Relaxed surfaces of HfZr3N2 (P-3m1)

Miller indices refer to the conventional cell with roughly a = 6.6 Å, c = 5.3 Å. A slab's termination, or an adsorbate's site, needn't be the most stable one. Unless it was free, the lattice is the bulk crystal's, which may come from another functional.

A (20-21) slab (10 Hf, 20 N and 30 Zr atoms, net moment 9.6 μB), relaxed in r2SCAN:
60
Lattice="6.5306 0 0 -3.2653 11.9103 0 0 0 25.4541" pbc="T T F"
Zr 1.641 1.541 7.64
Zr 4.889 1.541 7.64
N 0 0.062 7.741
Hf 0 7.465 7.671
Zr 3.265 7.529 7.661
N 3.265 0.057 7.782
N -1.63 6.021 7.755
N 1.63 6.021 7.755
Zr -1.639 10.403 8.036
Zr 1.639 10.403 8.036
Zr 0 4.452 8.055
Hf 3.265 4.507 8.082
Hf 3.265 0.24 10.058
Zr 0 0.284 10.066
Zr -1.633 6.239 10.09
Zr 1.633 6.239 10.09
N 0 4.624 10.233
N 3.265 4.628 10.239
N -1.632 10.585 10.23
N 1.632 10.585 10.23
Zr 1.631 3.032 10.428
Zr 4.899 3.032 10.428
Zr 0 8.997 10.437
Hf 3.265 9.048 10.456
Zr 0 4.838 12.513
Hf 3.265 4.786 12.493
Zr -1.63 10.801 12.52
Zr 1.63 10.801 12.52
N 1.633 3.27 12.727
N 4.898 3.27 12.727
N 0 9.225 12.727
N 3.265 9.225 12.727
Zr 3.265 1.702 12.941
Zr -1.63 7.648 12.934
Zr 1.63 7.648 12.934
Hf 0 1.753 12.961
Zr 1.634 3.507 15.026
Zr 4.897 3.507 15.026
Hf 3.265 9.402 14.998
Zr 0 9.452 15.017
N 0 1.911 15.215
N 3.265 1.915 15.222
N -1.632 7.865 15.224
N 1.632 7.865 15.224
Zr 1.632 0.3 15.364
Zr 4.899 0.3 15.364
Hf 0 6.3 15.396
Zr 3.265 6.255 15.388
Hf 0 2.032 17.372
Zr 3.265 2.087 17.399
Zr -1.639 8.046 17.419
Zr 1.639 8.046 17.419
N 1.635 0.519 17.699
N 4.895 0.519 17.699
N 0 6.482 17.672
N 3.265 6.478 17.713
Zr 1.624 4.998 17.814
Zr 4.907 4.998 17.814
Zr 3.265 10.92 17.793
Hf 0 10.985 17.783

A (10-11) slab (6 Hf, 12 N and 18 Zr atoms, net moment 0.1 μB), relaxed in r2SCAN with the first 12 atoms held:
36
Lattice="6.5306 0 0 -3.2653 7.7106 0 0 0 25.2238" pbc="T T F"
Zr 0 7.627 11.344
Hf 3.265 7.677 11.395
N 1.633 1.488 11.65
N 4.898 1.488 11.65
Hf 3.265 3.009 11.905
Zr 0 3.059 11.955
Zr -1.631 5.556 13.264
Zr 1.631 5.556 13.264
N 0 7.125 13.572
N 3.265 7.125 13.572
Zr 1.635 0.983 13.88
Zr 4.896 0.983 13.88
Zr 0 4.088 7.653
Hf 3.265 4.153 7.703
N -1.644 5.661 7.812
N 1.644 5.661 7.812
Hf 0 7.082 8.182
Zr 3.265 7.159 8.169
Zr 1.626 1.98 9.467
Zr 4.904 1.98 9.467
N 0 3.577 9.758
N 3.265 3.572 9.753
Zr -1.629 5.15 10.097
Zr 1.629 5.15 10.097
Zr 3.265 3.463 15.139
Hf 0 3.507 15.178
N -1.634 5.041 15.468
N 1.634 5.041 15.468
Zr 0 6.63 15.74
Hf 3.265 6.595 15.707
Zr 1.626 1.48 17.064
Zr 4.904 1.48 17.064
N 0 2.965 17.393
N 3.265 2.951 17.412
Zr -1.645 4.503 17.588
Zr 1.645 4.503 17.588

A (10-12) slab (10 Hf, 20 N and 30 Zr atoms, net moment 12.7 μB), relaxed in r2SCAN with the first 24 atoms held:
60
Lattice="6.5306 0 0 0 12.4664 0 0 0 27.2512" pbc="T T F"
Zr 1.635 8.732 11.431
Zr 4.896 8.732 11.431
N 1.633 4.769 11.843
N 4.898 4.769 11.843
Zr 1.631 0.806 12.255
Zr 4.9 0.806 12.255
Hf 0 6.138 12.555
Zr 3.265 6.17 12.618
N 0 2.203 13.032
N 3.265 2.203 13.032
Zr 3.265 10.703 13.446
Hf 0 10.735 13.509
Zr 1.631 3.601 13.808
Zr 4.9 3.601 13.808
N 1.633 12.104 14.221
N 4.898 12.104 14.221
Zr 1.635 8.141 14.633
Zr 4.896 8.141 14.633
Hf 3.265 1.006 14.932
Zr 0 1.038 14.996
N 0 9.538 15.41
N 3.265 9.538 15.41
Zr 0 5.572 15.823
Hf 3.265 5.604 15.887
Zr 1.616 11.114 7.678
Zr 4.915 11.114 7.678
N 3.265 0.05 8.333
N 0 0.067 8.315
Zr 3.265 8.519 8.76
Hf 0 8.562 8.81
Zr 1.639 1.349 9.094
Zr 4.892 1.349 9.094
N 1.632 9.915 9.519
N 4.899 9.915 9.519
Zr 1.642 5.932 9.906
Zr 4.888 5.932 9.906
Zr 0 11.317 10.306
Hf 3.265 11.28 10.251
N 0 7.32 10.667
N 3.265 7.317 10.663
Zr 0 3.344 11.112
Hf 3.265 3.375 11.155
Zr 1.64 10.961 16.164
Zr 4.891 10.961 16.164
N 1.628 6.997 16.59
N 4.903 6.997 16.59
Zr 1.627 3.004 16.938
Zr 4.903 3.004 16.938
Hf 0 8.367 17.271
Zr 3.265 8.404 17.336
N 0 4.402 17.735
N 3.265 4.397 17.739
Zr 3.265 0.473 18.142
Hf 0 0.551 18.155
Zr 1.628 5.772 18.501
Zr 4.903 5.772 18.501
N 1.642 1.776 18.941
N 4.889 1.776 18.941
Hf 3.265 3.178 19.499
Zr 0 3.218 19.566
